Relaxed point defects in Sr3Ca3RhPd2 (P-62m)

Each is one defect in a periodic cell, named by the atoms that it adds and removes. Nearby atoms may have rearranged, and its site needn't be the most stable one. Unless it was free, the lattice is the bulk crystal's, which may come from another functional.

One interstitial H atom (Ca6HPd4Rh2Sr6), relaxed in r2SCAN with the lattice free:
19
Lattice="-4.0272 -7.0221 0 -8.0949 0.0234 0 0 0 -9.1434" pbc="T T T"
Sr -8.798 -6.999 -9.128
Sr -5.734 -3.96 -9.128
Sr -9.665 -2.802 -9.128
H -7.14 -1.523 -9.128
Rh -7.997 -0.04 -9.128
Ca -5.994 -6.955 -6.889
Ca -3.01 -5.232 -6.889
Pd -8.062 -4.612 -6.832
Pd -4.005 -2.27 -6.832
Ca -7.061 -1.661 -6.72
Sr -8.742 -6.89 -4.556
Rh -4.024 -6.921 -4.556
Sr -5.639 -4.125 -4.556
Sr -1.692 -2.82 -4.556
Ca -7.061 -1.661 -2.391
Pd -8.062 -4.612 -2.28
Pd -4.005 -2.27 -2.28
Ca -5.994 -6.955 -2.222
Ca -3.01 -5.232 -2.222
